Relaxed structures: Pm-3m CsPbCl3(110) on I-42d CuInS2(110)

2 cells of CsPbCl3(110) on 2 of CuInS2(110), with [1-10] along [1-10]; the film is strained by −1.3% and −2.3% in the plane and +2.2% along its normal. The learned potential PET-MAD placed the film on the substrate, for up to three pairs of terminations. DFT then relaxed up to 6 Å on each side of the interface, with the rest of the substrate held and the rest of the film rigid, and the same atoms of each slab alone.

The interface (30 Cl, 10 Cs, 24 Cu, 24 In, 10 Pb and 48 S atoms), relaxed in r2SCAN+rVV10:
146
Lattice="4.4591 6.3681 0 -9.0945 6.3681 0 0 0 56" pbc="T T F"
S 1.046 3.769 6.995
S -1.272 10.137 6.995
S -1.075 0.843 7.119
S -3.393 7.211 7.119
In -5.427 5.997 7.727
In 1.35 5.997 7.727
Cu -0.854 2.984 7.795
Cu -3.172 9.352 7.795
Cu -4.719 3.312 8.977
Cu 2.058 3.312 8.977
S -2.435 3.916 9.064
In -9.027 6.399 9.144
In -2.251 6.399 9.144
S -4.753 10.284 9.064
S -6.765 7.344 9.284
S 0.012 7.344 9.284
S -5.639 4.064 10.97
S 1.138 4.064 10.97
In -1.183 3.179 11.079
Cu -5.688 6.367 11.079
Cu 1.089 6.367 11.079
In -3.501 9.547 11.079
S -3.504 7.072 11.204
S 3.273 7.072 11.204
S -6.908 7.072 12.916
S -0.131 7.072 12.916
Cu 0 0 13.028
In -4.547 3.184 13.028
In 2.229 3.184 13.028
Cu -2.318 6.368 13.028
S -2.231 4.072 13.141
S -4.549 10.441 13.141
S -1.072 0.888 14.859
S -3.39 7.256 14.859
Cu -1.159 3.184 14.972
In -5.706 6.368 14.972
In 1.071 6.368 14.972
Cu -3.477 9.552 14.972
S 1.028 3.888 15.085
S -1.29 10.256 15.085
S -2.36 3.888 16.803
S -4.678 10.256 16.803
In 0 0 16.916
Cu -4.547 3.184 16.916
Cu 2.23 3.184 16.916
In -2.318 6.368 16.916
S -6.778 7.256 17.028
S -0.001 7.257 17.028
S -5.619 4.072 18.746
S 1.157 4.073 18.746
In -1.159 3.184 18.859
Cu -5.706 6.368 18.859
Cu 1.071 6.368 18.859
In -3.477 9.552 18.859
S -3.519 7.072 18.972
S 3.257 7.072 18.972
S -6.908 7.072 20.69
S -0.131 7.072 20.69
Cu 0 0 20.802
In -4.547 3.184 20.802
In 2.23 3.184 20.802
Cu -2.318 6.368 20.802
S -2.231 4.072 20.915
S -4.549 10.441 20.915
S -1.072 0.888 22.633
S -3.39 7.256 22.633
Cu -1.159 3.184 22.746
In -5.706 6.368 22.746
In 1.071 6.368 22.746
Cu -3.477 9.552 22.746
S 1.028 3.888 22.859
S -1.29 10.256 22.859
S -2.36 3.885 24.571
S -4.671 10.25 24.576
In -2.318 6.367 24.687
In 4.458 6.366 24.689
Cu -6.847 9.537 24.666
Cu -0.075 9.538 24.668
S -6.775 7.254 24.821
S 0.003 7.253 24.817
S 1.139 4.109 26.449
S -5.617 4.144 26.451
In -1.15 3.191 26.628
In -3.435 9.555 26.625
Cu 0.977 6.393 26.745
Cu -5.808 6.429 26.77
S -3.546 7.071 26.752
S 3.228 7.075 26.751
Cu -8.724 6.223 28.06
Cu -1.924 6.239 28.051
In -0.006 9.426 28.329
In -6.777 9.461 28.346
S -4.547 10.436 28.648
S -2.221 4.084 28.693
S -6.793 7.062 28.72
S 0.013 7.059 28.688
Cl -1.57 10.085 30.244
Cl 1.288 4.387 30.277
Pb -0.826 2.93 31.445
Pb -5.379 6.198 31.366
Cl -2.87 4.641 32.114
Cs -0.717 7.385 32.117
Cs -4.982 10.885 32.137
Cl -7.658 7.49 32.184
Cl 2.522 7.553 33.44
Cl -4.091 7.787 33.451
Cl 0.281 4.194 33.716
Cl -6.155 4.657 33.7
Cs -2.937 4.443 35.604
Pb 1.566 6.035 35.604
Cs -7.485 7.627 35.604
Cl -0.708 7.627 35.604
Pb -2.981 9.219 35.604
Cl -5.255 10.811 35.604
Cl -1.779 1.259 37.636
Cl -6.326 4.443 37.636
Cl 0.451 4.443 37.636
Cl -4.096 7.627 37.636
Pb -0.664 2.851 39.669
Cl -2.937 4.443 39.669
Pb -5.211 6.035 39.669
Cl -7.485 7.627 39.669
Cs -0.708 7.627 39.669
Cs -5.255 10.811 39.669
Cl -1.779 1.259 41.7
Cl -6.326 4.443 41.7
Cl 0.451 4.443 41.7
Cl -4.096 7.627 41.7
Cs -2.937 4.443 43.733
Pb 1.566 6.035 43.733
Cs -7.485 7.627 43.733
Cl -0.708 7.627 43.733
Pb -2.981 9.219 43.733
Cl -5.255 10.811 43.733
Cl -1.571 1.546 45.508
Cl -6.118 4.731 45.508
Cl 0.499 4.505 45.857
Cl -4.048 7.689 45.857
Cs -0.738 7.582 47.297
Cs -5.286 10.766 47.297
Cl -3.015 4.335 47.395
Cl -7.562 7.519 47.395
Pb -0.845 2.598 47.884
Pb -5.392 5.782 47.884
Cl 2.22 6.967 48.981
Cl -2.328 10.151 48.981

The strained slab of Pm-3m CsPbCl3(110) alone (30 Cl, 10 Cs and 10 Pb atoms), relaxed in r2SCAN+rVV10:
50
Lattice="4.4591 6.3681 0 -9.0945 6.3681 0 0 0 32" pbc="T T F"
Cl 0.863 5.04 6.701
Cl -2.28 10.241 6.676
Pb -0.55 3.054 7.821
Pb -5.358 5.87 7.811
Cl -2.905 4.518 8.297
Cl -7.556 7.554 8.298
Cs -0.752 7.626 8.361
Cs -5.245 10.87 8.351
Cl 2.546 7.541 9.781
Cl -4.062 7.785 9.781
Cl 0.247 4.096 10.19
Cl -6.068 4.758 10.172
Cs -2.934 4.448 11.947
Pb 1.569 6.04 11.947
Cs -7.481 7.632 11.947
Cl -0.704 7.632 11.947
Pb -2.978 9.224 11.947
Cl -5.251 10.816 11.947
Cl -1.775 1.264 13.979
Cl -6.322 4.448 13.979
Cl 0.455 4.448 13.979
Cl -4.093 7.632 13.979
Pb -0.66 2.856 16.011
Cl -2.934 4.448 16.011
Pb -5.207 6.04 16.011
Cl -7.481 7.632 16.011
Cs -0.704 7.632 16.011
Cs -5.251 10.816 16.011
Cl -1.775 1.264 18.043
Cl -6.322 4.448 18.043
Cl 0.455 4.448 18.043
Cl -4.093 7.632 18.043
Cs -2.934 4.448 20.075
Pb 1.569 6.04 20.075
Cs -7.481 7.632 20.075
Cl -0.704 7.632 20.075
Pb -2.978 9.224 20.075
Cl -5.251 10.816 20.075
Cl -1.567 1.551 21.851
Cl -6.115 4.735 21.851
Cl 0.503 4.51 22.199
Cl -4.045 7.694 22.199
Cs -0.735 7.586 23.64
Cs -5.282 10.77 23.64
Cl -3.011 4.34 23.737
Cl -7.559 7.524 23.737
Pb -0.842 2.603 24.227
Pb -5.389 5.787 24.227
Cl 2.224 6.971 25.323
Cl -2.324 10.155 25.323
